Relaxed structures from a DFT study of an N vacancy near the interface of Al2O3 on Al0.25Ga0.75N(0001)

They can include metastable forms and reference structures, such as a clean host or a free molecule. Learned potentials proposed many of the starting structures, and made any amorphous part.

A periodic cell (Al71Ga56H4N74O79, charge -2, net moment 1 μB), relaxed in r2SCAN:
284
Lattice="11.4785 0 0 -0.4415 11.47 0 -0.3357 -0.4538 23.5157" pbc="T T T"
N 3.493 0.886 0.004
N 5.579 3.179 0.025
N 0.799 10.091 0.048
N 8.727 2.399 0.137
N 2.527 4.001 0.112
N 10.951 4.8 0.097
N 7.846 5.498 0.056
N 0.358 1.682 0.179
N 4.714 6.294 0.184
N 6.924 8.592 0.172
N 3.95 9.331 0.239
N 6.54 0.164 0.296
N 1.739 7.082 0.263
N 10.043 7.845 0.316
N 9.114 10.919 0.315
Al 5.178 1.457 0.715
Ga 2.183 2.179 0.716
Ga 10.481 3.009 0.738
Ga 7.354 3.72 0.679
Ga 2.566 10.623 0.75
Ga 4.322 4.468 0.754
Ga 1.221 5.255 0.8
Ga 9.576 6 0.806
Ga 6.539 6.762 0.774
Al 3.49 7.573 0.835
Ga 0.359 8.351 0.845
Al 5.668 9.834 0.846
Ga 10.957 11.339 0.796
Al 8.289 0.72 0.868
Ga 8.669 9.089 0.895
N 5.183 1.386 2.65
N 8.254 0.677 2.738
N 2.162 2.162 2.681
N 10.527 2.966 2.687
N 7.409 3.723 2.665
N 4.32 4.487 2.705
N 1.247 5.299 2.747
N 6.528 6.79 2.724
N 3.404 7.551 2.718
N 5.67 9.881 2.724
N 2.56 10.66 2.701
N 10.958 11.364 2.732
N 9.621 6.008 2.753
N 0.403 8.298 2.781
N 8.733 9.082 2.805
Al 6.518 0.17 3.32
Al 3.453 0.924 3.323
Ga 8.746 2.47 3.344
Ga 5.647 3.193 3.302
Ga 2.557 3.967 3.343
Ga 3.879 9.355 3.341
Ga 0.377 1.691 3.351
Ga 10.961 4.74 3.381
Ga 7.841 5.495 3.356
Ga 4.757 6.275 3.355
Al 1.693 7.037 3.378
Ga 10.08 7.799 3.385
Ga 6.959 8.57 3.404
Ga 0.819 10.108 3.393
Ga 9.175 10.883 3.387
N 6.556 0.147 5.201
N 3.429 0.882 5.221
N 5.664 3.215 5.24
N 0.334 1.708 5.296
N 8.803 2.467 5.29
N 2.56 3.958 5.282
N 10.947 4.696 5.331
N 7.829 5.532 5.301
N 4.807 6.299 5.304
N 1.682 7.02 5.27
N 10.056 7.825 5.328
N 7.007 8.54 5.344
N 3.858 9.371 5.278
N 0.848 10.113 5.327
N 9.197 10.818 5.327
Ga 8.311 0.665 5.911
Ga 5.214 1.414 5.856
Al 10.527 2.944 5.943
Ga 7.429 3.717 5.915
Ga 4.332 4.484 5.901
Ga 9.624 6.011 5.928
Al 6.543 6.786 5.913
Ga 3.445 7.573 5.931
Al 8.752 9.069 5.932
Ga 5.648 9.851 5.914
Al 2.578 10.625 5.923
Ga -0.064 -0.095 5.963
Ga 2.129 2.165 5.965
Ga 1.248 5.233 5.967
Ga 0.371 8.317 5.951
N 8.344 0.687 7.85
N 5.267 1.425 7.751
N 10.523 2.894 7.837
N 4.284 4.459 7.832
N 6.547 6.776 7.792
N 8.77 9.073 7.819
N 5.606 9.841 7.848
N 2.601 10.577 7.793
N -0.025 -0.072 7.905
N 2.093 2.187 7.91
N 7.464 3.683 7.856
N 1.281 5.197 7.933
N 9.637 5.997 7.864
N 3.454 7.606 7.874
N 0.374 8.302 7.892
Ga 5.648 3.184 8.439
Ga 4.766 6.265 8.428
Ga 6.976 8.586 8.447
Ga 6.56 0.165 8.477
Al 8.778 2.431 8.452
Al 2.591 3.902 8.526
Ga 10.932 4.699 8.51
Ga 7.855 5.496 8.477
Ga 1.702 7.028 8.527
Ga 10.083 7.78 8.514
Al 3.867 9.375 8.501
Ga 0.866 10.098 8.547
Ga 9.233 10.863 8.496
Ga 3.532 0.892 8.62
Al 0.363 1.673 8.554
N 8.77 2.459 10.328
N 4.755 6.236 10.339
N 6.602 0.12 10.406
N 5.582 3.171 10.371
N 2.645 3.881 10.424
N 7.812 5.486 10.424
N 6.946 8.63 10.377
N 3.845 9.431 10.398
N 9.257 10.836 10.431
N 0.199 1.68 10.46
N 10.884 4.69 10.474
N 1.702 6.996 10.493
N 10.081 7.741 10.461
N 0.9 10.057 10.508
Ga 4.982 1.29 10.888
Ga 7.369 3.646 10.9
Ga 1.268 5.134 10.903
Ga 8.336 0.654 11.038
Al 10.441 2.934 11.035
Al 4.366 4.478 10.98
Ga 6.492 6.806 10.967
Ga 3.496 7.591 11.007
Ga 8.753 9.083 10.986
Al 5.612 9.886 10.973
Ga 0.376 8.265 11.133
Ga -0.024 -0.17 11.161
Ga 2.06 1.911 11.218
Ga 9.546 5.985 11.164
Al 2.561 10.823 11.197
H 8.451 0.72 12.574
O 4.804 4.774 12.709
O 1.111 5.068 12.738
O 6.599 7.276 12.741
O 5.391 9.803 12.724
O 7.349 3.348 12.755
O 3.847 7.366 12.816
O 9.052 8.967 12.825
O 4.65 2.113 12.948
O 10.38 3.028 12.874
O 9.014 6.109 13.011
O 2.597 10.72 13.033
O -0.25 10.764 12.996
O 1.767 2.553 13.119
O 0.218 7.935 13.065
Al 8.15 7.643 13.548
Al 5.698 3.404 13.562
Al 8.773 2.852 13.726
Al 0.462 3.649 13.706
Al 5.288 8.184 13.686
Al 0.809 6.435 13.795
Al 4.235 10.666 13.772
Al 3.952 5.882 13.879
Al 10.57 9.258 13.908
Al 3.25 2.323 14.025
Al 1.588 -0.244 14.199
O -0.384 5.397 14.639
O 8.636 1.309 14.651
O 2.344 6.212 14.71
O 5.499 0.364 14.811
O 3.999 3.841 14.846
Al 9.304 5.704 14.794
O 6.95 8.524 14.761
O 5.079 6.714 14.949
O 4.26 9.26 14.857
O 9.561 7.593 15.01
O 0.38 0.828 15.071
O 3.009 0.866 15.077
O 6.564 2.945 15.11
O 8.984 3.949 15.058
O 9.447 10.202 15.113
O 0.744 9.723 15.154
Al 10.119 0.458 15.272
Al 6.979 1.103 15.418
O 0.779 3.401 15.457
O 7.512 5.849 15.547
Al 7.974 9.534 15.83
Al 6.48 7.22 16.012
Al 7.456 4.141 16.181
Al 4.442 0.787 16.315
Al -0.154 4.758 16.37
O 7.237 11.006 16.398
Al 0.516 1.942 16.548
Al 2.294 6.381 16.465
Al 4.006 9.035 16.538
Al 4.323 3.966 16.585
O 10.273 1.275 16.81
O 2.475 8.13 16.767
Al 0.971 9.174 16.785
O 9.715 5.698 16.855
Al 9.623 7.487 16.901
O 6.104 1.335 17.028
O 0.7 6.133 16.988
O 7.966 8.188 17.006
O 3.819 2.352 17.118
O 5.283 7.954 17.227
O 5.907 4.479 17.258
O 10.795 8.788 17.307
O 3.908 10.676 17.274
O 3.246 5.187 17.352
O -0.268 3.415 17.586
O 8.444 3.705 17.678
Al 7.13 0.292 17.91
O 1.486 1.358 18.002
Al 9.572 2.393 17.964
O 1.558 9.846 18.383
Al 9.056 5.253 18.565
O 8.442 1.108 18.659
Al 3.259 2.267 18.79
O 9.713 7.144 18.889
Al 5.049 7.593 18.944
Al 10.254 9.204 18.98
Al 1.495 -0.052 19.108
Al 5.875 4.563 19.073
O 5.871 10.705 19.07
O 2.086 3.608 19.219
O 8.662 10.029 19.211
Al 4.051 10.588 19.182
O -0.654 10.929 19.185
Al 0.253 3.355 19.341
Al 2.905 5.243 19.256
O 3.729 8.745 19.267
O 4.637 5.937 19.356
O 1.682 6.585 19.397
O 3.386 0.557 19.457
O 10.516 2.062 19.503
O 4.777 3.203 19.542
O 10.618 4.849 19.527
Al 1.934 8.389 19.523
Al 9.814 0.388 19.553
O 7.516 5.137 19.589
Al -0.186 6.585 19.683
Al 7.083 9.61 19.706
O 6.486 8.012 19.798
O 0.114 8.448 19.953
O 1.567 -0.32 21.019
O 6.704 1.994 21.212
O 0.531 3.514 21.22
O 3.023 5.045 21.183
O 3.97 10.548 21.176
O 9.271 0.522 21.285
O 2.041 8.613 21.343
O 3.395 2.21 21.433
Al 5.216 2.853 21.419
O 5.786 4.678 21.422
Al 3.174 0.389 21.543
O 8.921 3.769 21.469
Al 7.582 5.05 21.519
O 10.826 6.302 21.459
O 7.209 9.684 21.482
O 8.014 6.849 21.599
O 4.814 7.572 21.592
O 10.003 9.2 21.607
Al 0.462 9.529 21.618
Al 2.225 3.556 21.749
Al 10.582 4.475 21.692
Al 6.617 7.995 21.745
Al 8.325 2.039 21.758
Al 4.46 5.821 21.828
Al 3.665 8.938 21.891
Al 9.626 7.462 22.007
Al 8.727 10.392 22.015
H 0.019 1.206 22.673
H 6.234 -0.308 22.787
H 1.364 6.647 22.759

A periodic cell (Al71Ga56H4N74O79, charge -2, net moment 1 μB), relaxed in r2SCAN:
284
Lattice="11.4785 0 0 -0.4415 11.47 0 -0.3357 -0.4538 23.5157" pbc="T T T"
N 3.49 0.884 0.003
N 5.579 3.176 0.024
N 0.795 10.09 0.044
N 8.722 2.397 0.14
N 2.527 3.997 0.115
N 10.949 4.797 0.1
N 7.844 5.493 0.057
N 0.354 1.682 0.177
N 4.716 6.288 0.178
N 6.924 8.591 0.17
N 3.949 9.329 0.236
N 6.537 0.163 0.295
N 1.737 7.076 0.255
N 10.039 7.842 0.314
N 9.107 10.918 0.313
Al 5.175 1.454 0.717
Ga 2.179 2.175 0.717
Ga 10.475 3.006 0.742
Ga 7.348 3.716 0.686
Ga 2.563 10.619 0.746
Ga 4.323 4.463 0.756
Ga 1.219 5.25 0.801
Ga 9.572 5.998 0.807
Ga 6.538 6.76 0.773
Al 3.489 7.566 0.825
Ga 0.356 8.345 0.836
Al 5.668 9.833 0.844
Ga 10.95 11.339 0.792
Al 8.282 0.717 0.873
Ga 8.667 9.088 0.895
N 8.242 0.672 2.745
N 5.174 1.378 2.65
N 2.154 2.154 2.68
N 10.517 2.958 2.69
N 7.399 3.712 2.675
N 4.318 4.474 2.708
N 1.24 5.288 2.747
N 6.524 6.783 2.723
N 3.399 7.536 2.705
N 5.67 9.879 2.72
N 2.552 10.65 2.696
N 10.945 11.362 2.725
N 9.612 5.998 2.755
N 0.395 8.285 2.769
N 8.728 9.077 2.804
Al 6.505 0.168 3.333
Al 3.445 0.915 3.322
Ga 5.638 3.176 3.32
Ga 2.552 3.958 3.344
Ga 3.879 9.34 3.319
Ga 0.369 1.684 3.353
Ga 8.737 2.462 3.356
Ga 10.953 4.731 3.383
Ga 7.832 5.484 3.361
Ga 4.753 6.263 3.352
Al 1.686 7.028 3.369
Ga 10.072 7.79 3.382
Ga 6.954 8.564 3.403
Ga 0.801 10.098 3.371
Ga 9.165 10.879 3.391
N 6.53 0.148 5.22
N 3.41 0.862 5.217
N 3.863 9.344 5.246
N 0.323 1.699 5.297
N 8.792 2.455 5.305
N 5.649 3.182 5.264
N 2.554 3.947 5.284
N 10.936 4.682 5.334
N 7.817 5.512 5.308
N 4.803 6.281 5.299
N 1.672 7.01 5.26
N 10.041 7.81 5.325
N 7 8.53 5.343
N 0.814 10.097 5.295
N 9.179 10.814 5.333
Ga 8.288 0.655 5.928
Ga 5.172 1.389 5.911
Ga 7.412 3.698 5.933
Ga 4.328 4.469 5.904
Ga 9.612 5.998 5.929
Al 6.536 6.776 5.912
Ga 3.439 7.556 5.915
Ga 0.359 8.306 5.941
Al 8.743 9.06 5.931
Ga 5.638 9.841 5.911
Al 2.557 10.581 5.865
Ga -0.076 -0.103 5.959
Ga 2.12 2.151 5.969
Al 10.519 2.93 5.955
Ga 1.239 5.224 5.959
N 2.563 10.449 7.693
N 5.169 1.384 7.827
N 4.287 4.446 7.837
N 6.546 6.768 7.791
N 8.766 9.069 7.819
N 5.6 9.832 7.845
N -0.035 -0.074 7.905
N 8.308 0.678 7.87
N 2.086 2.185 7.908
N 10.516 2.877 7.856
N 7.437 3.657 7.88
N 1.269 5.193 7.923
N 9.622 5.98 7.866
N 3.454 7.567 7.856
N 0.351 8.28 7.882
Ga 4.769 6.251 8.422
Ga 6.972 8.584 8.442
Ga 6.51 0.163 8.518
Al 8.768 2.416 8.468
Ga 5.613 3.144 8.472
Al 2.586 3.907 8.502
Ga 10.925 4.689 8.508
Ga 7.841 5.48 8.478
Ga 1.696 7.025 8.509
Ga 10.07 7.766 8.511
Al 3.861 9.338 8.46
Ga 0.853 10.076 8.522
Ga 9.219 10.863 8.493
Al 0.381 1.665 8.563
Ga 3.399 0.725 8.656
N 8.798 2.453 10.35
N 4.776 6.253 10.333
N 6.55 0.15 10.447
N 5.573 3.176 10.412
N 2.656 3.973 10.402
N 7.814 5.488 10.426
N 6.962 8.646 10.373
N 3.876 9.389 10.36
N 9.26 10.858 10.432
N 0.31 1.693 10.497
N 10.888 4.691 10.477
N 1.701 7.026 10.479
N 10.086 7.748 10.46
N 0.91 10.075 10.489
Ga 7.384 3.646 10.907
Ga 1.254 5.186 10.894
Al 10.484 2.926 11.046
Al 4.389 4.525 10.984
Ga 6.506 6.824 10.965
Ga 3.503 7.584 11.002
Ga 8.766 9.096 10.981
Al 5.615 9.887 10.966
Al 2.65 10.809 11.004
Ga -0.008 -0.157 11.149
Ga 8.313 0.653 11.052
Ga 0.382 8.293 11.129
Ga 4.926 1.394 11.157
Ga 2.21 2.12 11.19
Ga 9.548 5.991 11.163
H 8.434 0.704 12.588
O 4.821 4.794 12.719
O 1.129 5.09 12.735
O 6.596 7.294 12.74
O 5.366 9.805 12.713
O 7.39 3.391 12.772
O 3.834 7.357 12.815
O 9.059 8.982 12.821
O 10.419 3.033 12.884
O 2.602 10.826 12.908
O 9.018 6.127 13.009
O -0.241 10.784 12.983
O 4.754 2.146 13.079
O 1.83 2.585 13.128
O 0.225 7.955 13.063
Al 8.149 7.662 13.545
Al 5.762 3.483 13.606
Al 8.81 2.875 13.737
Al 0.497 3.664 13.707
Al 5.268 8.199 13.679
Al 4.209 10.695 13.744
Al 0.82 6.457 13.796
Al 3.949 5.883 13.901
Al 10.579 9.278 13.895
Al 3.293 2.361 14.07
Al 1.605 -0.218 14.16
O 8.655 1.329 14.649
O -0.372 5.421 14.642
O 2.341 6.229 14.725
O 5.53 0.339 14.817
Al 9.313 5.726 14.791
O 6.949 8.55 14.758
O 4.207 9.28 14.829
O 4.01 3.915 14.868
O 5.08 6.743 14.948
O 0.4 0.855 15.05
O 9.562 7.61 15.009
O 3.045 0.86 15.058
O 6.593 2.972 15.141
O 9.014 3.969 15.069
O 0.774 9.755 15.138
O 9.465 10.217 15.104
Al 10.14 0.473 15.263
Al 6.996 1.112 15.416
O 0.802 3.421 15.458
O 7.513 5.862 15.537
Al 7.99 9.549 15.823
Al 6.487 7.241 16.007
Al 7.481 4.164 16.202
Al 4.469 0.781 16.312
Al -0.154 4.769 16.369
O 7.268 11.024 16.399
Al 0.531 1.957 16.542
Al 2.288 6.391 16.48
Al 4.002 9.045 16.518
Al 4.343 3.993 16.608
O 10.294 1.282 16.804
O 2.472 8.14 16.77
Al 0.98 9.201 16.774
O 9.713 5.713 16.855
Al 9.629 7.501 16.902
O 6.117 1.337 17.027
O 0.697 6.135 17.01
O 7.971 8.203 17.002
O 3.835 2.364 17.098
O 5.284 7.972 17.218
O 5.926 4.505 17.278
O 10.804 8.804 17.296
O 3.917 10.678 17.271
O 3.254 5.205 17.366
O -0.259 3.422 17.581
O 8.462 3.713 17.688
Al 7.147 0.299 17.91
O 1.508 1.365 17.988
Al 9.591 2.398 17.962
O 1.565 9.858 18.378
Al 9.064 5.265 18.57
O 8.459 1.119 18.657
Al 3.258 2.27 18.77
O 9.722 7.159 18.885
Al 5.051 7.603 18.936
Al 10.263 9.216 18.974
Al 1.505 -0.042 19.104
Al 5.882 4.576 19.095
O 5.882 10.712 19.066
O 2.09 3.614 19.211
O 8.67 10.038 19.211
Al 4.061 10.595 19.179
O -0.645 10.941 19.178
Al 0.26 3.37 19.34
Al 2.91 5.249 19.264
O 3.734 8.755 19.269
O 4.641 5.95 19.367
O 1.69 6.594 19.404
O 3.394 0.565 19.45
O 10.535 2.068 19.5
O 4.775 3.21 19.534
O 10.626 4.86 19.521
Al 1.94 8.4 19.519
Al 9.824 0.397 19.556
O 7.529 5.146 19.595
Al -0.178 6.595 19.68
Al 7.09 9.613 19.702
O 6.489 8.016 19.791
O 0.12 8.459 19.949
O 1.571 -0.313 21.015
O 6.706 1.997 21.206
O 0.537 3.526 21.218
O 3.027 5.043 21.183
O 3.975 10.555 21.175
O 9.276 0.527 21.286
O 2.044 8.622 21.34
O 3.398 2.212 21.435
Al 5.216 2.851 21.415
O 5.791 4.678 21.409
Al 3.177 0.393 21.545
O 8.926 3.769 21.469
Al 7.588 5.051 21.523
O 10.827 6.308 21.456
O 7.211 9.686 21.478
O 8.014 6.851 21.599
O 4.818 7.576 21.592
O 10.004 9.203 21.605
Al 0.465 9.535 21.615
Al 10.586 4.479 21.697
Al 6.618 7.998 21.743
Al 8.325 2.041 21.762
Al 2.229 3.557 21.754
Al 4.465 5.824 21.822
Al 3.669 8.943 21.888
Al 9.625 7.466 22.005
Al 8.727 10.395 22.014
H 0.014 1.209 22.672
H 6.231 -0.306 22.785
H 1.359 6.636 22.75

A periodic cell (Al71Ga56H4N74O79, charge -1), relaxed in r2SCAN:
284
Lattice="11.4785 0 0 -0.4415 11.47 0 -0.3357 -0.4538 23.5157" pbc="T T T"
N 3.488 0.879 0.008
N 5.576 3.171 0.029
N 8.718 2.392 0.147
N 2.526 3.992 0.12
N 10.944 4.79 0.112
N 7.84 5.487 0.061
N 0.795 10.085 0.053
N 0.35 1.678 0.187
N 4.712 6.28 0.191
N 6.92 8.587 0.177
N 3.947 9.321 0.245
N 6.533 0.158 0.305
N 1.732 7.07 0.265
N 10.033 7.837 0.322
N 9.106 10.915 0.323
Al 5.171 1.45 0.722
Ga 2.175 2.17 0.72
Ga 7.344 3.711 0.69
Ga 10.47 2.999 0.751
Ga 4.32 4.455 0.765
Ga 1.216 5.243 0.807
Ga 9.566 5.993 0.812
Ga 6.536 6.757 0.778
Al 3.483 7.561 0.831
Ga 0.351 8.341 0.841
Ga 2.561 10.614 0.75
Ga 10.948 11.335 0.8
Al 8.278 0.713 0.88
Ga 8.662 9.086 0.9
Al 5.665 9.83 0.851
N 5.164 1.378 2.659
N 2.144 2.153 2.688
N 10.507 2.954 2.703
N 7.39 3.71 2.686
N 4.309 4.471 2.72
N 6.517 6.785 2.729
N 3.39 7.535 2.712
N 5.66 9.881 2.731
N 2.542 10.65 2.705
N 10.934 11.364 2.738
N 8.23 0.673 2.756
N 1.231 5.284 2.755
N 9.602 5.997 2.762
N 0.384 8.285 2.777
N 8.718 9.08 2.813
Al 6.492 0.172 3.341
Al 3.434 0.915 3.325
Ga 5.631 3.174 3.326
Ga 2.542 3.954 3.349
Ga 4.746 6.265 3.348
Ga 3.868 9.341 3.32
Ga 0.362 1.685 3.362
Ga 8.728 2.461 3.365
Ga 10.941 4.729 3.386
Ga 7.822 5.485 3.363
Al 1.675 7.026 3.366
Ga 10.059 7.791 3.382
Ga 6.945 8.566 3.405
Ga 0.789 10.098 3.374
Ga 9.153 10.883 3.399
N 6.508 0.163 5.236
N 3.394 0.863 5.227
N 0.315 1.704 5.316
N 8.781 2.456 5.323
N 5.638 3.184 5.278
N 2.541 3.946 5.296
N 10.918 4.681 5.342
N 7.801 5.519 5.313
N 4.793 6.289 5.299
N 1.656 7.011 5.258
N 10.02 7.816 5.328
N 3.846 9.348 5.253
N 0.792 10.101 5.303
N 9.158 10.827 5.348
N 6.984 8.543 5.351
Ga 8.264 0.663 5.946
Ga 5.145 1.399 5.923
Ga 7.404 3.706 5.933
Ga 4.317 4.481 5.893
Ga 1.22 5.228 5.949
Ga 9.597 6.003 5.925
Al 6.524 6.787 5.91
Ga 3.423 7.555 5.901
Ga 0.337 8.304 5.927
Al 8.727 9.071 5.934
Ga 5.622 9.852 5.907
Al 2.535 10.582 5.86
Ga 11.381 -0.096 5.964
Ga 2.112 2.151 5.98
Al 10.506 2.931 5.967
N 2.531 10.451 7.695
N 4.276 4.473 7.826
N 6.534 6.796 7.795
N 3.431 7.569 7.846
N 8.748 9.091 7.828
N -0.064 -0.06 7.922
N 8.259 0.691 7.905
N 5.111 1.412 7.856
N 2.092 2.183 7.943
N 10.508 2.873 7.881
N 7.432 3.672 7.885
N 1.246 5.198 7.914
N 9.607 5.987 7.865
N 0.323 8.275 7.869
N 5.574 9.859 7.85
Ga 4.76 6.271 8.41
Ga 6.953 8.616 8.438
Al 3.842 9.33 8.426
Ga 6.445 0.194 8.53
Al 8.752 2.427 8.487
Ga 5.606 3.188 8.454
Al 2.579 3.939 8.482
Ga 10.906 4.697 8.507
Ga 7.828 5.502 8.473
Ga 1.672 7.028 8.492
Ga 10.042 7.774 8.504
Ga 0.802 10.062 8.494
Ga 9.184 10.886 8.51
Al 0.386 1.67 8.579
Ga 3.36 0.7 8.659
N 4.781 6.303 10.328
N 3.855 9.37 10.328
N 8.799 2.461 10.378
N 5.604 3.298 10.388
N 2.656 4.074 10.373
N 7.805 5.541 10.422
N 6.933 8.729 10.374
N 6.334 0.26 10.487
N 0.424 1.701 10.538
N 10.869 4.697 10.48
N 1.675 7.046 10.468
N 10.043 7.763 10.454
N 0.817 10.037 10.467
N 9.195 10.921 10.46
Ga 7.407 3.71 10.927
Ga 1.222 5.219 10.883
Al 2.555 10.618 10.921
Al 4.392 4.6 10.977
Ga 6.506 6.888 10.954
Ga 3.481 7.587 10.97
Ga 8.744 9.135 10.993
Al 5.56 9.933 10.975
Ga 8.199 0.699 11.079
Ga 4.856 1.627 11.096
Al 10.511 2.92 11.06
Ga 0.326 8.267 11.128
Ga -0.042 -0.147 11.165
Ga 2.324 2.277 11.171
Ga 9.532 6.009 11.167
H 8.225 0.668 12.615
O 4.761 4.779 12.746
O 1.143 5.042 12.722
O 6.589 7.362 12.726
O 5.319 9.905 12.717
O 2.621 10.896 12.749
O 7.385 3.429 12.779
O 3.847 7.456 12.78
O 9.069 8.989 12.821
O 10.439 3.002 12.89
O 4.851 2.031 13.016
O 9.003 6.136 13.009
O 0.23 7.918 13.05
O -0.235 10.766 12.982
O 1.897 2.521 13.109
Al 8.148 7.677 13.546
Al 5.749 3.447 13.652
Al 0.537 3.611 13.695
Al 5.284 8.307 13.677
Al 8.804 2.886 13.757
Al 3.98 6.015 13.821
Al 0.837 6.418 13.784
Al 4.157 10.796 13.789
Al 10.584 9.238 13.917
Al 3.371 2.234 14.03
Al 1.601 -0.259 14.145
O 8.72 1.313 14.625
O -0.36 5.416 14.627
O 2.391 6.185 14.679
Al 9.331 5.736 14.786
O 6.958 8.589 14.756
O 4.18 9.334 14.823
O 5.603 0.348 14.855
O 3.158 0.676 14.948
O 4.155 3.659 14.871
O 5.092 6.803 14.917
O 9.578 7.623 14.996
O 0.465 0.835 15.068
O 6.705 2.936 15.125
O 9.054 3.982 15.076
O 0.789 9.704 15.107
O 9.497 10.215 15.11
Al 10.19 0.469 15.259
Al 7.074 1.105 15.441
O 0.828 3.401 15.441
O 7.516 5.865 15.529
Al 8.018 9.562 15.834
Al 6.505 7.258 15.998
Al 7.516 4.16 16.205
Al 4.554 0.743 16.349
Al -0.14 4.763 16.351
Al 2.336 6.356 16.446
O 7.32 11.04 16.426
Al 4.018 9.039 16.516
Al 0.553 1.957 16.562
Al 4.371 3.897 16.611
O 2.504 8.111 16.738
O 10.321 1.289 16.795
O 9.732 5.718 16.846
Al 0.999 9.156 16.759
O 0.734 6.133 16.948
Al 9.642 7.499 16.905
O 7.985 8.199 16.989
O 6.168 1.348 17.055
O 3.829 2.275 17.102
O 5.301 7.969 17.21
O 5.946 4.45 17.259
O 3.274 5.137 17.317
O 10.818 8.796 17.288
O 3.958 10.659 17.294
O -0.225 3.424 17.576
O 8.496 3.712 17.687
Al 7.184 0.3 17.943
O 1.527 1.341 17.992
Al 9.621 2.395 17.969
O 1.578 9.826 18.359
Al 9.077 5.265 18.57
O 8.495 1.125 18.675
Al 3.254 2.235 18.78
O 9.731 7.157 18.881
Al 5.064 7.592 18.93
Al 10.277 9.207 18.971
Al 1.525 -0.073 19.1
Al 5.89 4.558 19.08
O 5.908 10.71 19.086
O 2.101 3.598 19.206
Al 2.926 5.226 19.249
O 8.685 10.031 19.211
Al 4.089 10.576 19.205
O -0.628 10.928 19.174
Al 0.276 3.379 19.347
O 4.649 5.933 19.323
O 3.746 8.739 19.271
O 1.696 6.574 19.381
O 3.404 0.534 19.463
O 10.573 2.062 19.5
O 4.776 3.196 19.52
O 10.636 4.861 19.511
Al 1.951 8.38 19.521
Al 9.854 0.394 19.571
O 7.533 5.137 19.586
Al -0.172 6.589 19.693
Al 7.11 9.598 19.711
O 6.496 8.006 19.794
O 0.13 8.446 19.951
O 1.581 -0.337 21.015
O 6.709 1.991 21.207
O 0.546 3.538 21.222
O 3.041 5.033 21.176
O 3.987 10.537 21.188
O 9.291 0.524 21.295
O 2.05 8.598 21.344
O 3.401 2.202 21.431
Al 5.217 2.843 21.412
O 5.791 4.67 21.405
Al 3.182 0.377 21.548
O 8.931 3.763 21.47
Al 7.588 5.043 21.519
O 10.824 6.299 21.462
O 7.226 9.672 21.485
O 8.015 6.84 21.603
O 4.822 7.558 21.595
O 10.012 9.195 21.612
Al 0.471 9.519 21.621
Al 10.587 4.472 21.713
Al 6.62 7.988 21.749
Al 8.327 2.034 21.767
Al 2.237 3.552 21.758
Al 4.467 5.81 21.84
Al 3.673 8.925 21.897
Al 9.623 7.46 22.013
Al 8.737 10.389 22.023
H 0.006 1.204 22.681
H 6.228 -0.312 22.794
H 1.357 6.631 22.76
